Crystal record: Au3In4 (Cmmm)

Au3In4 was built from Rh3In4 (Cmmm; itself a constructed crystal) by replacing Rh by Au.

Method
The geometry is from r2SCAN (our DFT code, 500 eV cutoff) under symmetry constraints. Values from PBEsol (our DFT code) and the machine-learned potential PET-OMAD-S follow a separate relaxation.

Computing times, on virtual CPUs of a shared AMD EPYC server
Method | k-points | One run
r2SCAN (our DFT code) | 7×7×8 | 63 s on 1 CPU
PBEsol (our DFT code) | 7×7×8 | 56 s on 1 CPU
OFR2 (VASP) | 7×7×8 | not given
TPSS (VASP) | 7×7×8 | not given
HSE06 (our DFT code) | 6×6×7 | 54 s on 6 CPUs
PET-OMAD-S | n/a | under 1 s on 1 CPU
One run is the wall time to compute the 7-atom cell from scratch, at fixed geometry with those k-points, plus any analysis of its bands, orbitals and charges, which differs between methods.

The density of states is a broadened average over interpolated bands, and can be 20% or more from the value at the Fermi level itself.

Structure
The crystal is orthorhombic (Cmmm). Its primitive cell in POSCAR format:
Au3In4
1.0
3.2463 -5.5498 0
3.2463 5.5498 0
0 0 4.516
Au In
3 4
Direct
0 0 0
0.7026 0.2974 0.5
0.2974 0.7026 0.5
0 0.5 0
0.5 0 0
0.2469 0.2469 0.5
0.7531 0.7531 0.5

Properties
Property | Method and value
Formation energy (eV/atom) | r2SCAN gives −0.202, PBEsol gives −0.146, PET-OMAD-S gives −0.140
Volume per atom (Å³) | r2SCAN gives 23.25, PBEsol gives 22.33, PET-OMAD-S gives 22.32
Bulk modulus (GPa) | PBEsol gives 65, PET-OMAD-S gives 61
Density of states at E_F (states/eV per atom) | r2SCAN gives 0.34, PBEsol gives 0.35
Highest phonon at Γ (cm⁻¹) | PBEsol gives 156, PET-OMAD-S gives 156

It has no band gap in r2SCAN. It has none in HSE06 either.

Stability
At 0 K, PBEsol finds an imaginary vibration in a supercell of 84 atoms, which may only come from too few k-points.